Relaxed structures: Fm-3m Ir2P(100) on I41/amd BaCu2O2(001)

2 cells of Ir2P(100) on 1 of BaCu2O2(001), with [010] along [100]; the film is strained by +2.9% and +2.9% in the plane and −0.8% along its normal. The learned potential PET-MAD placed the film on the substrate, for up to three pairs of terminations. DFT then relaxed up to 6 Å on each side of the interface, with the rest of the substrate held and the rest of the film rigid, and the same atoms of each slab alone.

The interface (8 Ba, 16 Cu, 20 Ir, 16 O and 10 P atoms), relaxed in r2SCAN+rVV10:
70
Lattice="5.6927 0 0 0 5.6927 0 0 0 46.08" pbc="T T F"
O 5.657 0.018 7.032
Ba 2.846 5.625 6.995
Cu 5.679 1.822 7.061
O 2.84 2.892 7.411
Cu 1.48 2.893 8.604
Cu 4.196 2.895 8.611
Ba 5.687 0.007 9.635
O 2.843 0.006 9.713
O 5.687 2.953 9.672
Cu 2.845 1.444 10.871
Cu 2.845 4.246 10.859
O 2.846 2.846 12.072
Ba 0 2.846 12.175
O 0 0 12.279
Cu 1.423 0 13.429
Cu 4.269 0 13.429
O 2.846 0 14.578
Ba 2.846 2.846 14.682
O 0 2.846 14.786
Cu 0 1.423 15.935
Cu 0 4.269 15.935
O 0 0 17.085
Ba 2.846 0 17.189
O 2.846 2.846 17.292
Cu 1.423 2.846 18.442
Cu 4.269 2.846 18.442
O 0 2.846 19.592
Ba 0 0 19.695
O 2.846 0 19.799
Cu 2.858 1.439 20.887
Cu 2.856 4.259 20.892
O 2.859 2.849 22.012
Ba 0.012 2.846 22.251
O 0.02 0.021 22.396
Cu 4.269 5.665 23.509
Cu 1.312 5.656 23.72
Ba 2.818 2.701 24.564
O 2.88 5.678 24.698
O 0.243 2.958 24.841
Cu 5.262 4.607 25.486
Ir 3.591 0.222 26.92
Ir 0.717 2.93 26.977
Ir 0.896 0.245 27.09
Ir 3.666 3.1 27.214
P 4.985 1.448 28.313
P 2.05 4.305 28.32
Ir 0.721 2.84 29.713
Ir 3.519 5.642 29.667
Ir 0.664 5.679 29.732
Ir 3.561 2.799 29.787
P 2.115 1.373 31.093
P 4.955 4.235 31.099
Ir 0.681 2.789 32.453
Ir 3.527 2.789 32.453
Ir 0.681 5.635 32.453
Ir 3.527 5.635 32.453
P 4.951 1.366 33.825
P 2.104 4.212 33.825
Ir 0.682 2.787 35.187
Ir 3.528 2.788 35.186
Ir 0.682 5.634 35.186
Ir 3.528 5.633 35.187
P 2.106 1.366 36.532
P 4.952 4.212 36.532
Ir 0.686 2.788 37.928
Ir 3.531 2.788 37.928
Ir 0.685 5.634 37.928
Ir 3.532 5.635 37.928
P 4.954 1.364 39.105
P 2.108 4.211 39.105

The strained slab of Fm-3m Ir2P(100) alone (20 Ir and 10 P atoms), relaxed in r2SCAN+rVV10:
30
Lattice="5.6927 0 0 0 5.6927 0 0 0 25.6" pbc="T T F"
Ir 0.739 2.809 6.783
Ir 3.584 2.812 6.783
Ir 0.738 5.658 6.783
Ir 3.585 5.656 6.783
P 5.004 1.387 8.006
P 2.157 4.234 8.006
Ir 0.729 2.811 9.438
Ir 3.575 2.81 9.437
Ir 0.729 5.656 9.437
Ir 3.575 5.657 9.438
P 2.152 1.387 10.799
P 4.998 4.233 10.799
Ir 0.728 2.81 12.153
Ir 3.575 2.81 12.153
Ir 0.728 5.656 12.153
Ir 3.575 5.656 12.153
P 4.998 1.387 13.525
P 2.151 4.233 13.525
Ir 0.729 2.808 14.887
Ir 3.575 2.808 14.886
Ir 0.729 5.655 14.886
Ir 3.575 5.654 14.887
P 2.153 1.387 16.232
P 5 4.233 16.232
Ir 0.733 2.809 17.629
Ir 3.579 2.809 17.629
Ir 0.732 5.655 17.629
Ir 3.58 5.656 17.629
P 5.001 1.385 18.806
P 2.155 4.232 18.806

The interface (8 Ba, 16 Cu, 20 Ir, 16 O and 10 P atoms), relaxed in r2SCAN+rVV10:
70
Lattice="5.6927 0 0 0 5.6927 0 0 0 46.08" pbc="T T F"
Ba 2.846 5.625 6.632
O 5.657 0.018 6.668
Cu 5.679 1.822 6.697
O 2.84 2.892 7.048
Cu 1.48 2.893 8.241
Cu 4.196 2.895 8.247
Ba 5.687 0.007 9.272
O 5.687 2.953 9.309
O 2.843 0.006 9.35
Cu 2.845 1.444 10.508
Cu 2.845 4.246 10.496
O 2.846 2.846 11.708
Ba 0 2.846 11.812
O 0 0 11.915
Cu 1.423 0 13.065
Cu 4.269 0 13.065
O 2.846 0 14.215
Ba 2.846 2.846 14.318
O 0 2.846 14.422
Cu 0 1.423 15.572
Cu 0 4.269 15.572
O 0 0 16.722
Ba 2.846 0 16.825
O 2.846 2.846 16.929
Cu 1.423 2.846 18.079
Cu 4.269 2.846 18.079
O 0 2.846 19.228
Ba 0 0 19.332
O 2.846 0 19.436
Cu 2.838 1.384 20.666
Cu 2.838 4.313 20.664
O 5.681 0.002 21.833
O 2.833 2.853 21.77
Ba 5.674 2.85 21.895
Cu 1.484 0.021 22.856
Cu 4.188 0.026 22.86
O 2.836 0.083 24.034
O 0.083 3.199 24.347
Ba 2.806 2.881 24.454
Cu 0.034 3.594 26.09
P 1.383 5.064 27.328
P 4.293 2.257 27.394
Ir 0.007 0.827 28.542
Ir 2.835 0.811 28.501
Ir 2.82 3.665 28.529
Ir 5.67 3.691 28.599
P 1.421 2.248 29.951
P 4.241 5.121 29.954
Ir 2.826 0.846 31.304
Ir 5.673 0.836 31.317
Ir 2.837 3.691 31.311
Ir 5.683 3.68 31.331
P 4.254 2.263 32.694
P 1.408 5.11 32.694
Ir 2.831 0.84 34.066
Ir 5.677 0.84 34.066
Ir 2.831 3.687 34.066
Ir 5.677 3.687 34.066
P 1.407 2.266 35.428
P 4.253 5.112 35.428
Ir 2.831 0.842 36.782
Ir 5.677 0.84 36.783
Ir 2.83 3.686 36.783
Ir 5.678 3.689 36.782
P 4.264 2.266 38.218
P 1.418 5.112 38.218
Ir 0.005 0.843 39.424
Ir 2.849 0.835 39.424
Ir 0.003 3.681 39.424
Ir 2.852 3.689 39.424

The strained slab of Fm-3m Ir2P(100) alone (20 Ir and 10 P atoms), relaxed in r2SCAN+rVV10:
30
Lattice="5.6927 0 0 0 5.6927 0 0 0 25.6" pbc="T T F"
P 4.239 2.305 6.787
P 1.393 5.152 6.787
Ir 2.816 0.882 7.932
Ir 5.662 0.882 7.932
Ir 2.816 3.728 7.932
Ir 5.662 3.728 7.932
P 1.393 2.305 9.34
P 4.24 5.152 9.34
Ir 2.817 0.882 10.699
Ir 5.664 0.882 10.7
Ir 2.817 3.729 10.7
Ir 5.663 3.729 10.699
P 4.24 2.306 12.079
P 1.394 5.153 12.079
Ir 2.817 0.883 13.451
Ir 5.663 0.883 13.451
Ir 2.817 3.729 13.451
Ir 5.663 3.729 13.451
P 1.393 2.309 14.814
P 4.239 5.155 14.814
Ir 2.817 0.885 16.167
Ir 5.663 0.883 16.168
Ir 2.816 3.729 16.168
Ir 5.663 3.731 16.167
P 4.25 2.309 17.604
P 1.404 5.155 17.604
Ir 2.835 0.877 18.809
Ir 5.684 0.886 18.809
Ir 2.837 3.732 18.809
Ir 5.682 3.724 18.809
